Relaxed point defects in Al5As3S3 (Pna21)

Each is one defect in a periodic cell, named by the atoms that it adds and removes. Nearby atoms may have rearranged, and its site needn't be the most stable one. Unless it was free, the lattice is the bulk crystal's, which may come from another functional.

Ge in place of one As atom (Al40As23GeS24, charge +1), relaxed in r2SCAN+rVV10:
88
Lattice="0 0 -12.739 0 11.6113 -6.3695 13.445 0 0" pbc="T T T"
As 9.383 8.66 -16.733
As 2.706 8.771 -16.691
As 6.142 10.674 -16.727
S 12.811 10.656 -16.589
Al 10.503 6.617 -16.032
Al 3.837 10.811 -15.995
Al 4.052 6.885 -15.857
Al 7.094 8.599 -15.865
Al 0.396 8.856 -15.889
Al 10.746 10.523 -15.867
As 0.628 4.866 -13.61
As 10.499 6.722 -13.603
S 0.504 8.767 -13.583
As 3.813 10.695 -13.551
As 10.781 2.86 -13.549
As 4.055 2.952 -13.536
S 3.94 6.911 -13.534
S 7.154 8.681 -13.547
S 10.613 10.475 -13.539
S 7.326 4.83 -13.404
S 0.579 0.997 -13.268
Al 12.862 6.851 -12.967
Al 9.655 0.83 -12.832
Al 2.919 4.989 -12.844
Al 2.659 8.674 -12.85
Al 9.32 8.709 -12.843
Al 6.135 10.593 -12.803
Al 13.06 2.874 -12.669
Al 6.343 3.021 -12.665
Al 9.392 4.717 -12.69
Al 2.685 1.103 -12.648
Ge 12.546 7.02 -10.55
As 9.666 0.942 -10.386
S 12.893 3.316 -10.383
S 9.382 4.672 -10.352
As 2.9 4.911 -10.394
As 9.199 8.591 -10.394
As 2.818 8.747 -10.382
S 12.58 9.488 -10.412
As 6.123 10.657 -10.363
S 2.786 1.109 -10.326
S 6.218 2.921 -10.344
S 6.156 6.691 -10.159
Al 7.33 1.044 -9.615
Al 4.043 2.88 -9.614
Al 10.752 2.994 -9.625
Al 10.332 6.599 -9.605
Al 3.839 10.831 -9.616
Al 0.632 5.112 -9.547
Al 4.098 6.841 -9.499
Al 6.994 8.576 -9.453
Al 10.601 10.313 -9.473
Al 0.749 8.5 -9.243
As 7.328 0.963 -7.174
As 10.771 2.848 -7.185
As 4.055 2.96 -7.17
As 10.511 6.727 -7.175
S 3.928 6.908 -7.174
S 10.645 10.473 -7.183
As 3.807 10.709 -7.178
As 0.606 4.891 -7.146
S 7.166 8.699 -7.141
S 0.614 0.957 -6.971
S 7.345 4.83 -6.997
S 0.526 8.75 -7.04
Al 9.642 0.812 -6.47
Al 2.934 4.985 -6.443
Al 12.829 6.832 -6.381
Al 2.736 8.684 -6.37
Al 9.34 8.722 -6.43
Al 6.138 10.617 -6.42
Al 2.7 1.093 -6.299
Al 13.057 2.795 -6.332
Al 6.347 3.015 -6.288
Al 9.412 4.702 -6.294
As 9.755 0.842 -4.016
S 2.806 1.118 -3.967
S 6.287 2.877 -3.968
S 12.997 2.888 -4.004
S 9.541 4.654 -3.982
As 2.949 4.876 -4.011
As 12.835 6.778 -3.969
S 6.11 6.782 -3.849
Al 10.838 2.91 -3.254
Al 0.617 4.79 -3.291
Al 7.385 0.982 -3.245
Al 4.108 2.87 -3.246
As 7.344 0.966 -0.811

Ge in place of one As atom (Al40As23GeS24, charge +3), relaxed in r2SCAN+rVV10:
88
Lattice="0 0 -12.739 0 11.6113 -6.3695 13.445 0 0" pbc="T T T"
As 2.716 8.748 -16.685
As 9.378 8.686 -16.71
As 6.141 10.642 -16.738
S 12.809 10.676 -16.649
Al 10.517 6.63 -16.098
Al 3.845 10.783 -16
Al 7.08 8.567 -15.866
Al 0.4 8.887 -15.94
Al 10.763 10.543 -15.877
Al 4.054 6.854 -15.842
As 10.487 6.733 -13.671
S 0.5 8.863 -13.631
As 3.828 10.69 -13.552
As 10.782 2.858 -13.529
As 4.075 2.967 -13.535
As 0.561 4.933 -13.471
S 3.923 6.906 -13.51
S 7.152 8.655 -13.541
S 10.642 10.504 -13.544
S 7.356 4.864 -13.331
Al 12.804 7.008 -13.004
Al 9.333 8.731 -12.955
Al 2.9 4.978 -12.852
Al 2.642 8.686 -12.885
Al 9.628 0.855 -12.811
Al 6.153 10.582 -12.825
Al 2.734 1.095 -12.691
Al 13.069 2.806 -12.71
Al 6.363 3.036 -12.652
Al 9.44 4.738 -12.701
Ge 12.248 7.66 -10.668
As 9.408 8.607 -10.465
As 9.636 0.935 -10.372
S 2.838 1.097 -10.362
S 12.947 2.846 -10.371
S 9.663 4.73 -10.359
As 2.954 4.853 -10.394
As 2.688 8.683 -10.382
S 12.618 10.035 -10.425
As 6.223 10.58 -10.384
S 6.293 2.928 -10.33
S 6.083 6.701 -10.196
Al 7.32 1.01 -9.612
Al 4.137 2.836 -9.621
Al 10.792 2.903 -9.566
Al 3.9 10.74 -9.648
Al 0.863 4.296 -9.414
Al 10.394 6.604 -9.38
Al 4.04 6.83 -9.42
Al 7.062 8.489 -9.445
Al 10.557 10.513 -9.442
Al 0.712 9.123 -9.13
As 7.322 0.96 -7.179
As 4.061 2.955 -7.172
S 7.209 8.676 -7.156
S 10.653 10.514 -7.17
As 3.837 10.681 -7.209
As 10.787 2.855 -7.135
As 0.587 4.872 -7.132
S 3.927 6.889 -7.128
S 0.631 1.014 -6.975
S 7.349 4.826 -7.023
As 10.505 6.74 -7.034
S 0.511 8.832 -6.96
Al 9.626 0.822 -6.478
Al 2.93 4.96 -6.405
Al 12.851 6.86 -6.403
Al 9.35 8.78 -6.39
Al 6.154 10.6 -6.429
Al 2.724 1.083 -6.299
Al 6.347 3.017 -6.292
Al 9.381 4.67 -6.253
Al 2.762 8.689 -6.349
Al 13.051 2.792 -6.22
As 9.668 0.933 -4.025
S 2.87 1.041 -3.976
S 6.26 2.891 -3.972
S 9.501 4.671 -3.952
As 2.912 4.846 -3.97
As 12.866 6.777 -3.987
S 12.984 2.889 -3.911
S 6.109 6.742 -3.839
Al 7.333 1.01 -3.239
Al 4.095 2.846 -3.237
Al 10.805 2.943 -3.226
Al 0.597 4.803 -3.19
As 7.328 0.97 -0.811
S 0.664 1.016 -0.699

Ge in place of one As atom (Al40As23GeS24, charge +2, atomic moments summing to 0.5 μB), loosely relaxed in r2SCAN+rVV10:
88
Lattice="0 0 -12.739 0 11.6113 -6.3695 13.445 0 0" pbc="T T T"
As 9.377 8.661 -16.754
As 2.703 8.768 -16.685
As 6.14 10.666 -16.734
S 12.81 10.673 -16.606
Al 10.489 6.617 -16.052
Al 3.831 10.81 -15.996
Al 4.048 6.879 -15.854
Al 7.08 8.583 -15.882
Al 0.387 8.878 -15.89
Al 10.745 10.527 -15.887
As 0.622 4.877 -13.58
As 10.471 6.716 -13.622
S 7.142 8.667 -13.562
S 0.492 8.774 -13.576
S 10.618 10.475 -13.557
As 3.813 10.7 -13.552
As 10.78 2.86 -13.549
As 4.049 2.959 -13.532
S 3.946 6.916 -13.531
S 7.316 4.828 -13.414
Al 12.817 6.869 -13.007
Al 2.66 8.676 -12.862
Al 9.309 8.722 -12.891
Al 9.648 0.834 -12.836
Al 2.924 5 -12.839
Al 6.138 10.589 -12.819
Al 2.686 1.108 -12.653
Al 13.054 2.869 -12.662
Al 6.334 3.019 -12.664
Al 9.38 4.707 -12.707
Ge 12.555 7.082 -10.548
As 9.651 0.941 -10.392
S 12.892 3.295 -10.374
S 9.397 4.665 -10.364
As 2.891 4.912 -10.392
As 9.217 8.61 -10.432
As 2.811 8.731 -10.39
S 12.598 9.547 -10.409
As 6.15 10.627 -10.375
S 2.782 1.105 -10.331
S 6.208 2.922 -10.345
S 6.147 6.667 -10.172
Al 7.318 1.043 -9.617
Al 4.034 2.875 -9.609
Al 10.754 2.972 -9.614
Al 10.269 6.592 -9.593
Al 3.845 10.813 -9.613
Al 0.623 5.08 -9.531
Al 4.091 6.832 -9.486
Al 6.991 8.535 -9.451
Al 10.608 10.346 -9.479
Al 0.749 8.568 -9.207
As 7.325 0.963 -7.178
As 10.777 2.842 -7.179
As 4.055 2.964 -7.166
As 10.531 6.725 -7.184
S 3.937 6.911 -7.165
S 7.176 8.684 -7.151
S 10.654 10.482 -7.194
As 3.814 10.71 -7.18
As 0.606 4.895 -7.134
S 0.616 0.964 -6.971
S 7.351 4.833 -7.012
S 0.525 8.78 -7.008
Al 9.638 0.808 -6.479
Al 2.939 4.991 -6.435
Al 12.85 6.847 -6.369
Al 2.747 8.687 -6.363
Al 9.349 8.738 -6.448
Al 6.144 10.612 -6.425
Al 2.702 1.097 -6.298
Al 13.059 2.795 -6.316
Al 6.349 3.02 -6.292
Al 9.412 4.69 -6.301
As 9.741 0.853 -4.024
S 2.826 1.102 -3.968
S 6.28 2.877 -3.973
S 12.996 2.891 -3.988
S 9.534 4.654 -3.99
As 2.938 4.872 -4.001
As 12.833 6.791 -3.96
S 6.099 6.769 -3.867
Al 10.833 2.912 -3.254
Al 0.606 4.796 -3.274
Al 7.374 0.986 -3.247
Al 4.105 2.868 -3.24
As 7.338 0.965 -0.816
S 0.585 1.011 -0.555

Ge in place of one As atom (Al80As47GeS48, charge -1), relaxed in r2SCAN+rVV10:
176
Lattice="0 -11.6113 -12.739 0 11.6113 -12.739 13.445 -11.6113 0" pbc="T T T"
S 9.54 -6.915 -23.088
As 2.658 -2.837 -23.11
S 12.806 -12.581 -22.924
S 6.072 -4.827 -22.925
Al 10.814 -8.677 -22.368
Al 3.827 -0.832 -22.389
Al 3.995 -4.712 -22.239
Al 0.376 -2.777 -22.223
S 10.612 -12.711 -19.909
As 7.305 -10.641 -19.919
As 10.785 -8.769 -19.917
As 10.533 -4.875 -19.935
S 3.881 -4.699 -19.914
S 0.464 -2.878 -19.904
S 7.181 -2.928 -19.898
As 3.812 -0.93 -19.946
S 7.367 -6.773 -19.733
S 0.641 0.978 -19.737
Al 12.851 -16.393 -19.176
Al 9.613 -10.776 -19.201
Al 2.892 -6.639 -19.204
Al 2.636 -2.921 -19.18
Al 9.354 -2.885 -19.178
Al 6.132 -1.024 -19.171
Al 2.72 1.093 -19.054
Al 13.073 -8.821 -19.039
Al 6.344 -8.58 -19.036
Al 9.444 -6.891 -19.046
As 9.628 -10.677 -16.753
As 2.905 -6.739 -16.762
As 12.859 -16.45 -16.744
As 9.383 -14.576 -16.731
As 6.14 -12.575 -16.729
S 6.253 -8.684 -16.714
S 12.978 -8.733 -16.714
S 9.554 -6.911 -16.717
As 12.858 -4.844 -16.729
As 9.381 -2.967 -16.73
As 2.658 -2.836 -16.74
As 6.142 -0.964 -16.739
S 2.834 1.107 -16.731
As 2.904 4.873 -16.749
S 12.791 -12.585 -16.576
S 6.079 -4.822 -16.577
Al 10.554 -16.582 -16.01
Al 7.308 -10.585 -15.983
Al 4.082 -8.729 -15.993
Al 10.808 -8.687 -15.994
Al 0.59 -6.82 -15.977
Al 10.55 -4.975 -16.01
Al 3.831 -0.826 -16.013
Al 7.309 1.025 -15.979
Al 4.079 2.881 -15.991
Al 0.588 4.779 -15.981
Al 10.724 -12.698 -15.865
Al 4.002 -4.719 -15.875
Al 0.372 -2.774 -15.855
Al 10.72 -1.088 -15.86
Al 7.099 -14.638 -15.847
Al 7.096 -3.027 -15.845
As 10.54 -16.484 -13.566
As 3.813 -12.539 -13.572
As 10.533 -4.873 -13.565
S 3.886 -4.701 -13.575
S 0.463 -2.876 -13.559
As 3.808 -0.937 -13.587
S 7.189 -14.535 -13.526
S 10.61 -12.713 -13.538
As 7.306 -10.64 -13.548
As 10.788 -8.772 -13.545
As 4.056 -8.637 -13.547
As 0.588 -6.754 -13.544
S 7.185 -2.922 -13.526
S 10.607 -1.101 -13.535
As 7.304 0.962 -13.546
As 4.059 2.964 -13.545
As 0.582 4.838 -13.545
S 3.887 6.912 -13.542
S 0.464 8.734 -13.53
S 0.64 -10.627 -13.366
S 7.37 -6.782 -13.375
S 0.65 0.978 -13.377
Al 12.864 -16.367 -12.787
Al 9.362 -14.492 -12.808
Al 6.133 -12.632 -12.803
Al 9.616 -10.78 -12.826
Al 2.905 -6.613 -12.818
Al 12.855 -4.781 -12.803
Al 2.633 -2.932 -12.755
Al 9.353 -2.877 -12.807
Al 6.114 -1.023 -12.785
Al 9.615 0.838 -12.827
Al 2.897 4.975 -12.832
Al 2.637 8.689 -12.819
Al 13.074 -20.426 -12.659
Al 9.442 -18.501 -12.676
Al 2.719 -10.517 -12.683
Al 13.073 -8.841 -12.661
Al 6.339 -8.578 -12.664
Al 9.443 -6.896 -12.678
Al 2.727 1.074 -12.668
Al 6.345 3.029 -12.665
As 12.842 -16.426 -10.353
As 9.375 -14.58 -10.362
As 6.137 -12.576 -10.367
As 9.617 -10.676 -10.381
S 2.829 -10.518 -10.358
S 9.559 -6.912 -10.352
As 2.93 -6.73 -10.376
As 12.859 -4.84 -10.367
As 9.385 -2.959 -10.362
As 6.143 -0.953 -10.354
As 9.643 0.939 -10.383
S 2.852 1.133 -10.354
As 2.911 4.882 -10.387
S 12.984 -20.32 -10.34
S 6.243 -8.685 -10.344
S 12.979 -8.734 -10.341
Ge 2.659 -2.857 -10.345
S 6.269 2.934 -10.344
S 12.766 -12.569 -10.167
S 6.137 -4.889 -10.116
Al 3.797 -0.86 -9.665
Al 10.548 -16.592 -9.646
Al 7.301 -10.58 -9.618
Al 4.066 -8.73 -9.631
Al 10.807 -8.69 -9.623
Al 0.603 -6.792 -9.63
Al 10.546 -4.971 -9.647
Al 7.32 1.021 -9.62
Al 4.095 2.886 -9.632
Al 0.59 4.78 -9.621
Al 7.099 -14.638 -9.481
Al 10.71 -12.701 -9.487
Al 4.024 -4.671 -9.496
Al 7.09 -3.032 -9.485
Al 0.417 -2.744 -9.472
Al 10.727 -1.084 -9.498
S 10.597 -12.715 -7.159
As 7.301 -10.644 -7.181
As 10.785 -8.774 -7.174
As 4.057 -8.644 -7.179
As 0.587 -6.76 -7.185
As 10.529 -4.871 -7.201
S 7.191 -2.914 -7.156
As 3.819 -0.922 -7.196
As 4.062 2.969 -7.181
As 0.581 4.842 -7.186
S 3.909 -4.714 -7.135
S 0.443 -2.865 -7.123
S 7.366 -6.782 -6.991
S 0.644 0.978 -6.991
Al 9.61 -10.779 -6.455
Al 2.897 -6.626 -6.459
Al 2.636 -2.931 -6.475
Al 12.858 -16.383 -6.429
Al 9.355 -2.872 -6.441
Al 6.125 -1.018 -6.429
Al 13.07 -8.831 -6.29
Al 6.338 -8.583 -6.292
Al 9.442 -6.895 -6.308
Al 2.727 1.081 -6.31
As 9.63 -10.675 -4.009
S 6.251 -8.685 -3.971
S 12.978 -8.725 -3.969
S 9.556 -6.906 -3.981
As 2.659 -2.838 -4.008
S 2.834 1.107 -3.98
S 12.797 -12.582 -3.804
S 6.08 -4.834 -3.802
Al 10.807 -8.681 -3.252
Al 3.825 -0.834 -3.282
Al 3.996 -4.71 -3.133
Al 0.382 -2.779 -3.116
As 10.787 -8.766 -0.805
S 7.367 -6.779 -0.635

Ge in place of one As atom (Al80As47GeS48, atomic moments summing to 0.5 μB), relaxed in r2SCAN+rVV10:
176
Lattice="0 -11.6113 -12.739 0 11.6113 -12.739 13.445 -11.6113 0" pbc="T T T"
S 9.603 -6.87 -23.092
As 2.663 -2.848 -23.1
S 12.803 -12.576 -22.924
S 6.087 -4.839 -22.924
Al 10.804 -8.678 -22.363
Al 3.835 -0.842 -22.385
Al 4.01 -4.723 -22.236
Al 0.377 -2.772 -22.22
S 10.613 -12.719 -19.908
As 7.307 -10.654 -19.923
As 10.789 -8.775 -19.919
As 10.552 -4.87 -19.941
S 3.892 -4.71 -19.911
S 0.468 -2.881 -19.901
S 7.197 -2.934 -19.897
As 3.818 -0.936 -19.942
S 7.373 -6.786 -19.751
S 0.646 0.98 -19.748
Al 12.854 -16.397 -19.18
Al 9.62 -10.783 -19.203
Al 2.892 -6.644 -19.207
Al 2.642 -2.93 -19.19
Al 9.367 -2.881 -19.178
Al 6.136 -1.034 -19.168
Al 9.449 -6.895 -19.059
Al 2.721 1.084 -19.052
Al 13.075 -8.826 -19.04
Al 6.348 -8.586 -19.039
As 9.628 -10.679 -16.758
As 2.907 -6.751 -16.767
As 12.86 -16.456 -16.748
As 9.387 -14.577 -16.727
As 6.141 -12.582 -16.724
S 6.256 -8.688 -16.718
S 12.979 -8.731 -16.717
S 9.561 -6.908 -16.731
As 12.868 -4.84 -16.728
As 9.388 -2.966 -16.731
As 2.663 -2.849 -16.747
As 6.139 -0.976 -16.732
S 2.829 1.094 -16.726
As 2.911 4.862 -16.74
S 12.795 -12.58 -16.589
S 6.091 -4.838 -16.59
Al 10.557 -16.585 -16.012
Al 7.311 -10.587 -15.984
Al 4.088 -8.734 -15.991
Al 10.807 -8.686 -16
Al 0.593 -6.825 -15.982
Al 10.555 -4.975 -16.016
Al 3.824 -0.84 -16.018
Al 7.308 1.011 -15.975
Al 4.08 2.864 -15.986
Al 0.591 4.777 -15.98
Al 10.729 -12.696 -15.87
Al 4.013 -4.735 -15.9
Al 7.1 -3.041 -15.853
Al 0.37 -2.774 -15.885
Al 10.731 -1.089 -15.862
Al 7.104 -14.646 -15.84
As 10.544 -16.486 -13.564
As 3.816 -12.548 -13.562
As 10.785 -8.772 -13.551
As 10.537 -4.878 -13.57
S 3.901 -4.722 -13.591
S 0.453 -2.866 -13.577
As 3.804 -0.948 -13.574
S 7.196 -14.542 -13.52
S 10.617 -12.71 -13.542
As 7.306 -10.647 -13.55
As 4.063 -8.651 -13.545
As 0.593 -6.761 -13.546
S 7.188 -2.944 -13.529
S 10.612 -1.109 -13.537
As 7.303 0.942 -13.536
As 4.059 2.949 -13.538
As 0.584 4.837 -13.545
S 3.895 6.899 -13.527
S 0.469 8.731 -13.519
S 0.642 -10.63 -13.361
S 7.367 -6.785 -13.373
S 0.637 0.968 -13.372
Al 12.873 -16.37 -12.811
Al 9.371 -14.487 -12.812
Al 6.137 -12.638 -12.798
Al 9.616 -10.779 -12.832
Al 2.911 -6.633 -12.829
Al 12.856 -4.783 -12.799
Al 2.621 -2.971 -12.843
Al 9.359 -2.885 -12.813
Al 6.115 -1.051 -12.8
Al 9.618 0.825 -12.826
Al 2.896 4.964 -12.828
Al 2.643 8.678 -12.807
Al 13.073 -20.433 -12.66
Al 9.449 -18.504 -12.676
Al 2.72 -10.526 -12.677
Al 13.067 -8.838 -12.663
Al 6.345 -8.585 -12.66
Al 9.441 -6.897 -12.681
Al 2.713 1.068 -12.678
Al 6.343 3.009 -12.656
As 12.95 -16.369 -10.366
As 9.399 -14.568 -10.363
As 6.147 -12.586 -10.363
As 9.617 -10.663 -10.386
S 2.832 -10.526 -10.351
S 9.554 -6.908 -10.354
As 2.935 -6.747 -10.379
As 12.856 -4.834 -10.364
Ge 2.694 -2.952 -10.404
As 9.383 -2.954 -10.365
As 6.062 -1.03 -10.357
As 9.612 0.93 -10.38
As 2.906 4.874 -10.382
S 12.978 -20.307 -10.341
S 6.252 -8.693 -10.339
S 12.975 -8.731 -10.343
S 2.809 1.113 -10.346
S 6.247 2.896 -10.336
S 12.777 -12.506 -10.173
S 6.173 -4.932 -10.119
Al 10.609 -16.547 -9.644
Al 7.305 -10.589 -9.61
Al 4.081 -8.75 -9.625
Al 10.806 -8.68 -9.622
Al 0.616 -6.799 -9.616
Al 10.544 -4.972 -9.647
Al 3.744 -0.82 -9.571
Al 7.277 0.979 -9.617
Al 4.075 2.879 -9.62
Al 0.583 4.784 -9.62
Al 7.111 -14.649 -9.478
Al 10.704 -12.673 -9.486
Al 4.084 -4.744 -9.462
Al 7.103 -3.066 -9.47
Al 10.728 -1.083 -9.495
Al 0.407 -2.639 -9.431
S 10.612 -12.712 -7.162
As 7.306 -10.652 -7.174
As 10.785 -8.773 -7.173
As 4.065 -8.653 -7.175
As 0.595 -6.757 -7.181
As 10.532 -4.879 -7.202
As 4.061 2.956 -7.174
As 0.582 4.836 -7.186
S 3.924 -4.723 -7.124
S 0.477 -2.851 -7.119
S 7.194 -2.93 -7.148
As 3.815 -0.928 -7.148
S 7.365 -6.787 -6.982
S 0.645 0.973 -6.987
Al 9.615 -10.779 -6.451
Al 12.867 -16.381 -6.424
Al 2.904 -6.645 -6.446
Al 2.659 -2.948 -6.426
Al 9.366 -2.884 -6.436
Al 6.148 -1.029 -6.418
Al 13.067 -8.832 -6.288
Al 6.345 -8.592 -6.281
Al 9.442 -6.898 -6.302
Al 2.713 1.092 -6.28
As 9.63 -10.68 -4.006
S 6.253 -8.696 -3.959
S 12.979 -8.729 -3.967
S 9.557 -6.909 -3.975
As 2.667 -2.851 -3.979
S 2.83 1.1 -3.96
S 12.808 -12.584 -3.808
S 6.086 -4.841 -3.801
Al 3.83 -0.839 -3.267
Al 10.808 -8.686 -3.249
Al 4.009 -4.728 -3.114
Al 0.382 -2.778 -3.101
As 10.786 -8.774 -0.801
S 7.366 -6.794 -0.61
